Relaxed structures: amorphous SiO2/HfO2 with an oxide layer of 50% Al and 50% Pa

Each slab has the added oxide between SiO2 below and HfO2 above. Learned potentials melted, quenched and relaxed it. DFT then relaxed only its middle, for up to 12 steps.

A slab (Al4Hf24O112Pa4Si24), relaxed in r2SCAN:
168
Lattice="10.5 0 0 0 10.5 0 0 0 29" pbc="T T F"
O 3.967 4.629 5.08
O 3.258 1.998 5.315
O 1.226 3.705 5.371
O 4.621 7.228 5.412
Si 2.859 3.557 5.675
O 6.643 5.344 5.742
Si 5.016 5.669 5.827
O 9.648 1.973 6.143
O 9.304 4.615 6.123
O 6.356 9.007 6.077
O 3.869 9.921 6.131
O 8.404 7.239 6.181
Si 4.815 8.59 6.347
O 8.76 9.915 6.304
Si 10.417 3.417 6.353
Si 8.084 5.656 6.508
Si 3.644 0.997 6.562
Si 7.81 8.662 6.709
Si 8.967 0.831 7.092
O 5.014 1.647 7.15
O 2.965 3.715 7.286
O 4.716 5.544 7.404
O 7.546 1.38 7.65
O 2.458 1.23 7.704
O 0.539 3.223 7.872
O 4.599 8.04 7.876
O 8.011 5.58 8.136
O 2.336 6.853 8.06
Si 2.073 2.758 8.238
Si 6.07 1.26 8.297
Si 3.93 6.607 8.302
O 7.625 8.585 8.342
O 9.85 0.458 8.386
O 5.637 10.237 8.666
O 10.43 6.488 8.86
O 0.984 8.976 8.952
Si 1.231 7.393 9.102
Si 9.043 5.859 9.337
Si 6.5 9.035 9.434
O 5.914 2.27 9.534
Si 0.068 10.176 9.594
O 2.472 3.039 9.767
O 4.103 6.158 9.858
O 6.038 7.631 10.092
O 6.22 4.794 10.28
O 9.488 4.652 10.398
O 0.903 0.751 10.466
O 8.557 6.809 10.6
O 1.764 7.187 10.593
Si 5.511 6.224 10.699
O 9.502 9.61 10.674
O 7.013 9.85 10.722
Si 5.9 3.28 10.77
Si 2.764 3.305 11.342
O 4.425 3.237 11.556
Si 9.282 5.73 11.633
O 2.287 4.807 11.721
Si 8.268 9.785 11.725
O 7.002 2.831 11.87
Si 1.782 6.315 11.935
Si 0.614 1.249 12.014
O 9.801 2.27 12.09
O 1.95 2.214 12.239
O 5.601 6.202 12.32
O 0.159 6.292 12.352
O 8.039 0.569 12.687
Si 8.282 2.166 12.708
O 8.276 5.382 12.803
O 8.411 8.532 12.765
O 2.503 7.234 13.037
O 5.457 8.659 12.998
O 0.341 10.445 12.951
Hf 7.062 7.133 13.549
O 8.128 2.973 14.108
Pa 0.041 8.447 14.139
Pa 5.377 3.632 14.266
O 3.355 3.978 14.292
Pa 4.052 8.341 14.282
O 2.295 9.668 14.432
O 5.381 1.821 14.554
O 0.359 4.069 14.599
Hf 9.056 4.732 14.747
O 9.008 6.927 14.66
O 6.691 5.448 14.812
Al 1.911 3.438 15.181
O 6.114 7.829 15.214
O 2.221 1.73 15.432
O 1.123 7.221 15.386
O 9.439 9.492 15.549
O 3.86 6.551 15.581
Si 2.481 0.198 15.726
O 3.964 10.075 16.199
Al 2.248 6.186 16.311
O 5.176 4.279 16.513
Hf 5.771 6.321 16.581
O 1.991 4.458 16.708
O 8.673 4.63 16.669
O 1.375 10.159 16.799
O 6.646 9.786 17.172
Pa 8.457 9.094 17.378
O 7.446 7.196 17.691
O 4.848 7.761 17.749
Al 4.895 9.585 17.719
O 2.358 7.152 17.79
O 0.084 2.632 18.119
O 3.238 2.393 18.195
O 10.236 8.076 18.17
Hf 1.596 8.995 18.343
O 6.968 2.979 18.36
Hf 4.87 3.681 18.395
Hf 8.984 3.931 18.424
Al 1.744 3.76 18.486
O 5.588 5.555 18.805
O 3.442 9.598 18.845
O 0.376 4.986 18.907
O 8.666 0.321 18.953
O 5.343 0.444 18.963
O 3.211 4.839 19.083
Hf 3.647 6.801 19.362
Hf 6.961 1.45 19.608
O 1.36 0.044 19.675
Hf 3.368 1.055 19.672
Hf 10.413 1.399 19.675
O 8.503 5.44 19.671
Hf 10.27 6.679 19.709
Hf 6.961 6.795 19.68
O 1.651 2.621 20.14
O 1.658 7.638 20.127
O 5.108 2.577 20.18
O 8.749 2.61 20.183
O 5.251 7.793 20.242
O 8.592 7.969 20.151
O 3.418 1.405 21.799
O 6.915 1.407 21.797
O 10.414 1.405 21.794
O 3.418 6.655 21.797
O 6.911 6.656 21.799
O 10.416 6.654 21.794
O 3.419 3.932 21.99
O 6.913 3.933 21.991
O 10.418 3.93 21.989
O 3.419 9.182 21.99
O 6.914 9.184 21.988
O 10.416 9.182 21.989
Hf 1.668 2.816 22.277
Hf 5.166 2.815 22.281
Hf 8.665 2.816 22.279
Hf 1.666 8.067 22.276
Hf 5.166 8.065 22.279
Hf 8.665 8.067 22.278
Hf 3.419 0.151 23.381
Hf 6.917 0.152 23.381
Hf 10.417 0.154 23.378
Hf 3.418 5.402 23.381
Hf 6.915 5.401 23.383
Hf 10.418 5.402 23.378
O 1.663 6.696 23.747
O 8.668 6.693 23.748
O 1.662 1.447 23.751
O 5.17 1.446 23.757
O 8.668 1.446 23.753
O 1.669 4.254 23.804
O 5.165 4.252 23.812
O 8.666 4.252 23.805
O 5.166 6.695 23.755
O 1.669 9.506 23.802
O 5.167 9.503 23.808
O 8.665 9.504 23.804

A slab (Al4Hf24O112Pa4Si24), relaxed in r2SCAN:
168
Lattice="10.5 0 0 0 10.5 0 0 0 29" pbc="T T F"
O 4.016 4.548 5.317
O 1.372 5.433 5.436
O 9.2 5.596 5.389
O 5.059 8.904 5.398
O 6.581 5.103 5.523
O 3.246 7.139 5.497
O 7.426 7.683 5.562
O 7.062 10.428 5.635
O 5.934 2.507 5.681
O 8.515 2.015 5.784
O 2.529 9.743 5.775
Si 2.9 5.617 5.904
O 0.161 3.307 5.957
Si 5.436 4.038 5.989
Si 7.759 6.128 5.971
O 0.315 0.647 6.087
Si 0.003 4.905 6.11
Si 3.629 8.592 6.069
Si 6.535 8.962 6.064
Si 7.073 1.446 6.215
Si 9.963 1.967 6.487
Si 1.467 10.311 6.86
O 2.956 5.472 7.53
O 5.168 4.098 7.604
O 7.894 6.068 7.582
O 0.84 8.974 7.579
O 10.377 5.223 7.709
O 3.792 8.636 7.705
O 6.391 8.9 7.703
O 7.075 1.338 7.833
O 2.117 0.875 7.934
O 9.82 1.981 8.107
O 5.305 6.587 8.063
Si 4.356 5.309 8.328
O 9.066 9.918 8.256
O 4.625 1.343 8.413
Si 5.158 8.145 8.446
Si 8.44 0.884 8.598
Si 9.157 5.873 8.562
Si 10.2 8.859 8.715
O 9.698 7.355 8.947
Si 3.253 1.102 9.078
O 8.718 5.091 9.925
O 4.122 5.419 9.913
O 5.539 8.711 9.949
O 7.664 0.462 10.03
O 2.732 2.373 10.067
O 0.422 9.32 10.118
O 2.988 10.235 10.086
O 2.411 7.534 10.161
Si 1.98 9.086 10.538
Si 6.887 9.58 10.479
Si 2.97 6.141 10.813
O 8.057 8.508 10.765
O 1.964 4.879 11.005
Si 2.624 3.387 11.286
Si 8.43 4.691 11.464
O 6.833 4.426 11.718
O 9.386 3.467 11.925
O 4.101 3.643 12.002
O 6.224 9.927 11.967
O 6.162 2.05 12.172
O 3.588 6.603 12.231
Al 8.086 7.553 12.171
O 1.861 9.142 12.192
O 10.164 1.015 12.447
O 1.541 2.795 12.368
O 8.846 5.962 12.436
Si 5.656 3.557 12.455
O 6.443 7.258 12.645
Si 10.483 2.588 12.727
Si 6 0.682 12.958
Pa 4.716 8.076 13.222
Pa 0.259 9.782 13.41
O 4.489 0.42 13.498
O 9.053 8.315 13.486
O 5.687 3.784 14.091
O 7.088 0.577 14.161
O 10.336 2.893 14.322
O 0.885 6.452 14.251
O 3.208 8.51 14.52
O 1.594 0.465 14.69
O 3.126 3.216 14.77
O 4.959 6.332 14.756
Hf 3.424 1.315 14.941
Pa 9.469 6.447 14.871
O 6.128 8.727 14.927
O 9.616 0.139 15.066
O 7.46 5.606 15.182
Al 1.994 7.482 15.193
Al 6.808 3.964 15.425
O 0.669 8.627 15.504
Hf 3.977 4.741 15.637
Al 6.367 7.045 15.646
O 8.078 2.86 15.739
Si 9.661 3.155 15.763
Pa 7.659 9.936 15.815
O 5.05 1.383 16.084
O 9.926 4.734 16.087
O 8.116 7.794 16.084
O 2.816 6.358 16.271
Hf 0.76 0.042 16.539
O 5.663 4.169 16.801
O 2.616 1.055 17.046
O 10.236 2.191 16.993
O 5.465 7.349 17.161
O 9.55 9.716 17.34
O 3.19 3.825 17.411
O 2.471 9.002 17.573
Hf 4.34 2.112 17.754
O 6.644 9.703 17.868
Hf 3.486 7.275 18.031
O 6.344 2.145 18.407
O 7.362 5.894 18.689
O 0.727 0.584 18.872
O 2.049 6.251 18.855
Hf 6.347 7.52 18.939
Hf 9.863 2.334 19.04
Hf 6.337 4.267 19.018
O 4.724 5.819 19.089
O 4.363 0.633 19.192
Hf 2.738 4.52 19.241
Hf 2.571 10.139 19.181
Hf 9.755 9.499 19.272
Hf 6.51 0.44 19.364
O 8.571 0.746 19.421
O 1.073 3.292 19.64
O 8.228 3.382 19.625
O 4.472 8.443 19.586
O 4.486 3.337 19.671
O 8.032 8.492 19.726
O 1.062 8.729 19.765
O 2.822 4.613 21.32
O 6.324 4.614 21.32
O 9.822 4.613 21.319
O 2.821 9.865 21.332
O 6.324 9.864 21.33
O 9.821 9.864 21.335
O 2.823 2.084 21.519
O 6.32 2.085 21.52
O 9.821 2.085 21.521
O 2.822 7.339 21.524
O 6.321 7.337 21.523
O 9.822 7.338 21.525
Hf 1.072 3.199 21.801
Hf 4.571 3.198 21.804
Hf 8.07 3.2 21.802
Hf 1.072 8.452 21.817
Hf 4.573 8.45 21.814
Hf 8.072 8.451 21.815
Hf 2.822 0.615 22.914
Hf 6.321 0.613 22.913
Hf 9.82 0.617 22.916
Hf 2.821 5.86 22.906
Hf 6.321 5.86 22.906
Hf 9.821 5.859 22.907
O 1.072 1.761 23.331
O 4.57 1.758 23.334
O 8.069 1.76 23.332
O 1.071 4.564 23.276
O 4.573 4.564 23.277
O 8.074 4.565 23.276
O 1.072 7.005 23.335
O 4.57 7.005 23.336
O 8.069 7.005 23.335
O 1.073 9.819 23.291
O 4.576 9.816 23.288
O 8.07 9.818 23.291

A slab (Al4Hf24O112Pa4Si24), relaxed in r2SCAN:
168
Lattice="10.5 0 0 0 10.5 0 0 0 29" pbc="T T F"
O 6.726 3.791 5.026
O 4.233 2.712 5.096
O 1.91 1.123 5.485
O 9.252 4.657 5.522
Si 5.255 3.833 5.711
O 4.84 5.424 5.69
O 0.233 6.815 5.839
O 0.331 9.541 5.861
Si 3.357 1.663 6.012
Si 7.985 3.82 6.054
O 4.16 0.255 6.24
O 8.543 8.26 6.315
O 8.288 2.269 6.373
Si 10.364 5.351 6.478
Si 10.164 8.204 6.474
Si 1.011 0.326 6.587
O 1.026 4.237 6.62
O 6.202 9.382 6.714
O 4.175 7.852 6.846
Si 4.406 6.244 7.056
Si 4.647 9.438 7.093
O 10.489 1.35 7.292
O 2.946 2.609 7.293
O 5.408 3.419 7.308
O 7.623 4.59 7.444
O 3.037 5.492 7.446
Si 7.622 9.087 7.368
Si 8.918 1.454 7.611
Si 2.288 4.052 7.621
O 8.337 10.475 7.704
O 1.908 10.267 7.811
O 9.9 5.67 8.01
O 10.433 8.205 8.088
Si 6.268 4.406 8.297
O 5.475 5.844 8.264
O 4.267 9.809 8.634
O 7.386 8.302 8.753
O 8.599 2.178 9.008
Si 10.288 6.881 9.016
Si 2.802 10.332 9.134
O 1.895 3.776 9.193
O 6.599 3.745 9.733
O 1.258 6.759 9.748
O 2.754 1.271 9.8
Si 7.586 2.523 10.214
O 9.157 7.11 10.165
O 2.102 9.285 10.194
O 3.9 7.341 10.324
Si 7.794 7.993 10.274
Si 2.109 2.658 10.374
O 6.665 1.223 10.522
Si 2.329 7.679 10.539
O 6.552 7.175 10.934
O 0.652 2.202 11.014
O 7.893 9.426 11.065
O 5.297 9.471 11.212
Si 5.114 7.835 11.336
O 8.547 2.908 11.455
O 3.118 3.16 11.488
Si 6.627 10.399 11.466
Si 10.002 2.58 12.142
O 2.039 7.733 12.125
O 10.047 8.563 12.534
Pa 0.94 9.89 12.667
O 4.698 7.477 12.842
O 6.566 0.407 13.001
Al 3.642 3.603 13.049
O 10.469 3.825 13.01
O 2.819 0.016 13.069
O 9.829 1.237 13.066
O 5.319 3.897 13.367
O 2.654 5.002 13.459
Al 1.011 4.612 14.116
Pa 2.903 7.158 14.081
O 3.422 2.314 14.338
O 0.622 6.28 14.344
O 1.295 8.778 14.42
Pa 4.583 0.401 14.513
Hf 9.83 7.757 14.61
O 9.148 9.688 14.578
Si 5.885 3.653 14.842
Pa 8.142 0.791 14.887
O 7.338 4.367 15.008
O 6.251 2.046 15.068
O 7.813 7.041 15.076
O 4.069 9.009 15.104
O 6.446 9.818 15.301
O 4.317 6.567 15.367
O 1.428 3.881 15.609
Hf 5.8 7.887 15.811
Si 7.742 5.625 15.958
O 4.825 4.005 16.053
Hf 2.905 2.906 16.349
O 10.182 8.051 16.448
O 9.346 1.208 16.498
O 4.071 1.111 16.566
O 9.081 5.321 16.756
O 6.423 5.963 16.846
O 5.558 8.347 17.668
Al 5.198 4.861 17.804
O 6.652 0.44 17.878
O 1.525 2.38 17.868
O 3.833 3.441 18.142
O 1.238 10.022 18.142
O 4.001 6.293 18.178
O 1.02 6.415 18.235
Hf 10.273 1.199 18.337
Hf 5.174 1.673 18.297
Hf 10.49 8.305 18.311
O 6.328 3.413 18.368
O 9.482 3.143 18.508
Hf 9.902 5.152 18.591
O 9.142 9.76 18.572
Si 5.085 7.443 18.946
O 9.017 7.064 19.085
O 5.975 6.034 19.372
O 3.628 1.136 19.52
Hf 7.449 10.185 19.514
Hf 2.4 3.019 19.659
Hf 7.817 2.961 19.681
Hf 2.475 6.333 19.655
O 3.774 8.197 19.717
Hf 2.408 10.002 19.734
O 8.799 1.219 19.886
O 0.882 4.626 20.049
O 8.316 4.892 19.957
Al 7.569 6.566 19.962
O 6.464 8.278 20.049
O 1.141 8.294 20.146
O 1.08 1.226 20.159
O 6.235 1.379 20.156
O 3.393 4.698 20.217
O 2.148 3.038 21.784
O 7.398 3.041 21.783
O 2.146 6.528 21.785
O 7.397 6.531 21.785
O 2.144 10.029 21.781
O 7.394 10.034 21.78
O 4.87 3.031 21.984
O 10.119 3.032 21.978
O 4.868 6.528 21.984
O 10.118 6.531 21.981
O 4.865 10.027 21.978
O 10.117 10.032 21.972
Hf 0.732 1.282 22.263
Hf 5.979 1.278 22.265
Hf 0.734 4.781 22.268
Hf 5.985 4.78 22.271
Hf 0.731 8.281 22.264
Hf 5.98 8.278 22.267
Hf 3.396 3.028 23.371
Hf 8.646 3.03 23.367
Hf 3.394 6.526 23.372
Hf 8.646 6.531 23.37
Hf 3.393 10.025 23.368
Hf 8.645 10.031 23.363
O 2.097 1.282 23.737
O 7.349 1.284 23.737
O 2.101 4.781 23.745
O 7.352 4.784 23.747
O 2.097 8.278 23.74
O 7.349 8.285 23.738
O 4.538 1.273 23.791
O 9.79 1.278 23.788
O 4.544 4.776 23.797
O 9.793 4.779 23.791
O 4.539 8.278 23.795
O 9.79 8.284 23.789

A slab (Al4Hf24O112Pa4Si24), relaxed in r2SCAN:
168
Lattice="10.5 0 0 0 10.5 0 0 0 30" pbc="T T F"
O 2.177 1.953 5.485
O 4.917 3.121 5.747
O 10.025 1.533 5.903
O 7.594 2.522 5.999
O 1.139 9.95 6.005
O 7.888 10.375 6.132
Si 1.027 1.058 6.263
Si 3.613 2.255 6.258
O 4.228 0.771 6.431
Si 8.544 1.323 6.547
O 7.317 7.693 6.529
Si 6.32 3.353 6.584
O 6.665 4.953 6.591
O 0.892 7.412 6.743
O 9.104 5.886 6.864
O 3.289 8.769 6.883
O 0.946 4.78 7.085
Si 1.653 8.799 7.052
Si 7.343 9.203 7.132
Si 7.544 6.204 7.171
Si 0.102 6.146 7.393
Si 4.272 9.977 7.401
O 5.803 9.532 7.523
O 3.107 3.1 7.558
O 1.308 1.248 7.868
O 6.145 2.661 8.062
Si 2.081 4.221 8.093
O 8.712 1.345 8.192
O 3.034 5.487 8.448
O 8.376 9.32 8.412
O 1.35 9.315 8.593
O 3.615 0.023 8.786
O 7.179 6.339 8.75
Si 2.012 0.276 8.98
O 10.498 6.438 8.973
Si 8.544 0.18 9.316
O 5.207 4.63 9.517
O 4.843 7.118 9.516
Si 5.451 3.057 9.554
O 1.669 3.605 9.583
Si 4.048 5.738 9.66
O 4.02 2.405 9.985
Si 6.416 7.12 10.006
O 7.372 0.706 10.21
O 1.796 1.062 10.338
O 9.717 10.22 10.356
Si 2.494 2.526 10.507
Si 10.108 6.751 10.482
O 6.488 8.714 10.452
O 8.766 7.657 10.679
O 6.335 2.799 10.903
O 3.212 5.65 11.049
O 0.495 7.984 11.243
O 10.472 5.483 11.385
O 6.547 6.281 11.396
Si 9.616 8.951 11.372
Si 6.995 1.484 11.562
O 4.235 9.246 11.654
Si 5.84 9.278 11.834
O 2.42 2.724 12.137
O 6.125 0.319 12.269
Pa 1.749 6.012 12.519
O 8.12 1.889 12.624
O 2.072 0.063 12.711
Si 3.16 9.369 12.848
O 9.061 9.426 12.788
O 0.168 1.826 12.939
O 2.49 7.906 12.902
Si 6.787 6.679 12.972
O 6.464 8.338 13.051
Si 1.741 1.591 13.167
O 8.305 6.442 13.434
Si 9.298 2.202 13.696
O 5.764 5.896 13.914
O 3.04 5.157 14.028
O 9.266 3.7 14.184
O 3.935 9.726 14.224
O 0.493 5.865 14.269
Al 9.225 5.386 14.464
Hf 8.259 9.75 14.617
O 2.162 1.767 14.719
Al 4.699 4.783 14.659
O 5.357 3.167 14.858
O 6.595 0.427 15.039
O 9.192 1.183 15.008
O 2.053 7.884 15.465
O 9.864 9.043 15.539
Hf 2.152 5.929 15.822
O 7.476 8.329 15.981
O 8.535 5.716 16.106
Pa 3.064 9.462 16.108
Pa 5.948 1.848 16.306
O 4.077 5.199 16.283
Al 2.01 2.358 16.363
O 4.48 8.027 16.435
O 7.816 3.046 16.541
O 1.388 4.021 16.496
Hf 9.326 7.625 16.758
O 0.459 6.448 16.86
O 3.651 2.511 17.018
Al 6.09 7.95 16.957
O 4.511 0.139 17.188
O 0.884 1.181 17.212
Hf 9.327 1.814 17.163
O 7.814 0.566 17.375
Hf 7.74 4.764 17.806
O 6.389 6.439 17.869
O 5.955 3.65 18.043
O 2.53 6.152 18.09
O 9.518 3.617 18.247
Hf 0.554 4.92 18.244
Pa 3.933 4.224 18.296
O 2.508 9.141 18.315
O 9.489 8.949 18.431
O 9.21 6.254 18.519
O 6.166 8.933 18.487
O 2.098 3.738 19.03
Hf 0.895 10.383 19.116
O 9.558 1.012 19.232
Hf 7.746 10.148 19.19
Hf 4.332 10.188 19.2
O 6.028 0.9 19.442
O 2.587 0.918 19.479
Hf 6.129 7.083 19.825
Hf 2.576 7.241 19.774
O 7.388 5.347 19.991
O 4.297 5.683 20.017
Hf 9.649 7.44 20.028
O 0.735 5.813 20.088
O 4.3 8.284 20.06
O 0.911 8.447 20.106
O 7.787 8.219 20.284
O 4.275 2.99 20.766
O 7.762 2.87 20.949
O 0.721 2.916 21.008
O 7.851 0.348 21.148
O 0.7 0.398 21.135
O 4.286 0.437 21.194
Hf 6.003 1.928 21.326
Hf 2.499 1.966 21.316
Hf 9.495 1.925 21.361
O 2.486 6.381 21.765
O 5.987 6.38 21.759
O 9.5 6.377 21.764
Hf 0.757 4.843 21.963
Hf 4.257 4.847 21.962
Hf 7.762 4.844 21.961
O 9.49 8.947 22.444
O 2.49 8.951 22.441
O 5.996 8.953 22.43
O 2.506 3.858 22.46
O 6.007 3.86 22.459
O 9.506 3.854 22.469
Hf 0.736 10.05 22.989
Hf 4.237 10.052 22.979
Hf 7.739 10.052 22.99
O 2.496 0.888 23.144
O 5.995 0.888 23.146
O 9.497 0.884 23.162
Hf 2.493 7.283 23.57
Hf 5.994 7.288 23.565
Hf 9.496 7.28 23.572
O 0.747 6.029 23.708
O 4.247 6.033 23.702
O 7.747 6.035 23.699
O 0.742 8.47 24.29
O 4.249 8.474 24.282
O 7.736 8.473 24.29

A slab (Al4Hf24O112Pa4Si24), relaxed in r2SCAN:
168
Lattice="10.5 0 0 0 10.5 0 0 0 29" pbc="T T F"
O 4.544 0.043 5.345
O 7.251 0.693 5.261
O 0.292 7.362 5.292
O 1.915 9.595 5.417
O 9.718 9.804 5.377
O 3.735 7.748 5.486
O 5.562 2.706 5.735
O 0.119 4.393 5.71
Si 5.759 1.071 5.898
Si 0.486 8.895 5.862
Si 3.477 9.357 5.867
Si 8.717 0.44 5.993
O 9.642 1.796 5.992
O 4.323 5.068 5.992
Si 0.344 5.976 6.189
Si 3.5 6.407 6.449
Si 5.507 4.121 6.607
Si 10.071 3.192 6.704
O 6.832 5.11 6.739
O 1.92 6.02 6.666
O 9.479 6.137 7.118
O 5.866 0.78 7.495
O 8.721 3.647 7.469
O 0.529 8.757 7.496
O 3.595 9.379 7.496
O 8.28 10.356 7.465
Si 8.234 5.179 7.606
O 0.654 3.058 7.92
O 4.152 6.838 7.875
O 6.113 8.684 7.881
O 5.189 3.599 8.115
Si 6.819 10.139 8.148
Si 4.563 8.34 8.3
O 0.574 0.648 8.492
O 2.942 2.104 8.804
Si 0.458 9.596 8.868
Si 1.317 2.023 8.958
O 7.825 5.641 9.072
Si 4.191 3.048 9.29
O 9.577 9.166 9.611
O 6.897 10.493 9.715
O 4.293 8.756 9.839
O 1.66 9.201 9.909
O 3.5 4.34 9.976
O 5.47 6.145 10.243
O 2.764 6.772 10.184
O 8.83 1.714 10.432
Si 7.085 6.121 10.414
O 0.912 2.267 10.51
O 5.039 2.33 10.467
Si 2.873 8.359 10.539
Si 3.938 5.729 10.617
O 7.653 7.611 10.729
Si 7.685 0.685 10.925
Si 8.934 8.578 10.979
Si 10.036 2.338 11.373
O 7.446 5.052 11.554
O 9.77 3.909 11.672
O 8.355 9.929 11.764
O 10.045 7.881 11.874
O 6.784 1.393 12.071
Si 5.354 2.23 12.07
O 3.055 8.405 12.158
O 3.829 5.763 12.253
Si 8.588 4.553 12.574
O 4.253 1.328 12.847
O 9.974 1.498 12.754
O 5.431 3.617 12.871
Si 3.1 7.032 13.055
O 1.575 6.555 13.289
O 9.014 5.84 13.485
O 8.203 3.53 13.769
Pa 10.349 7.482 13.956
O 0.243 9.616 14.033
O 6.384 6.025 14.145
Pa 8.833 0.354 14.195
O 8.448 8.57 14.241
Si 3.769 1.54 14.389
O 3.931 6.97 14.398
O 2.376 0.776 14.62
Pa 4.76 4.86 14.57
O 3.506 3.132 14.702
Al 6.923 7.681 14.698
O 5.849 8.989 14.651
O 7.506 1.152 15.399
O 4.809 0.931 15.485
O 10.46 4.752 15.45
Pa 8.369 4.656 15.638
Hf 1.415 10.004 15.693
O 1.046 7.893 15.844
O 10.186 0.728 15.932
O 6.418 3.794 15.865
Al 4.951 9.631 15.96
O 2.917 5.463 16.146
O 7.601 6.856 16.111
O 3.239 9.074 16.244
Al 1.439 4.55 16.362
Hf 6.464 2.066 17.122
O 8.668 3.04 17.157
Hf 2.58 7.266 17.203
O 1.566 3.09 17.399
O 5.777 8.801 17.369
O 4.603 3.182 17.521
O 1.548 0.398 17.679
O 1.001 5.665 17.721
Hf 10.012 1.542 17.841
O 8.669 5.547 17.834
O 5.122 6.003 17.754
O 4.996 0.703 17.89
O 8.22 0.665 17.92
Hf 3.233 1.827 18.105
Hf 6.846 7.054 18.059
Al 10.089 6.735 18.381
O 0.926 7.986 18.42
O 8.825 8.014 18.411
O 3.325 8.459 18.837
O 6.703 3.159 18.883
Hf 4.894 4.53 19.094
Hf 5.049 9.611 19.203
O 10.175 3.036 19.319
Hf 8.411 4.157 19.266
Hf 1.441 4.329 19.322
Hf 1.631 9.594 19.32
Hf 8.223 9.707 19.338
O 10.201 0.13 19.579
O 3.078 3.072 19.583
O 3.096 5.585 19.647
O 6.611 8.335 19.634
O 3.208 0.393 19.737
O 6.754 5.577 19.713
O 10.197 5.667 19.831
O 6.623 0.352 19.864
O 1.426 4.437 21.401
O 4.925 4.435 21.399
O 8.423 4.438 21.402
O 1.427 9.688 21.398
O 4.924 9.684 21.4
O 8.423 9.687 21.397
O 1.426 1.714 21.594
O 4.925 1.711 21.595
O 8.424 1.714 21.593
O 1.424 6.963 21.592
O 4.925 6.96 21.594
O 8.424 6.962 21.593
Hf 3.174 0.597 21.885
Hf 6.674 0.597 21.884
Hf 10.175 0.6 21.881
Hf 3.173 5.846 21.883
Hf 6.673 5.846 21.885
Hf 10.174 5.848 21.885
Hf 1.426 3.183 22.985
Hf 4.925 3.182 22.983
Hf 8.425 3.182 22.985
Hf 1.426 8.433 22.981
Hf 4.925 8.43 22.983
Hf 8.425 8.433 22.981
O 3.175 2.033 23.412
O 6.675 2.033 23.41
O 10.175 2.035 23.409
O 3.175 4.474 23.356
O 6.672 4.473 23.357
O 10.174 4.476 23.358
O 3.174 7.282 23.407
O 6.675 7.283 23.41
O 10.175 7.286 23.409
O 3.174 9.723 23.357
O 6.675 9.724 23.356
O 10.174 9.726 23.351
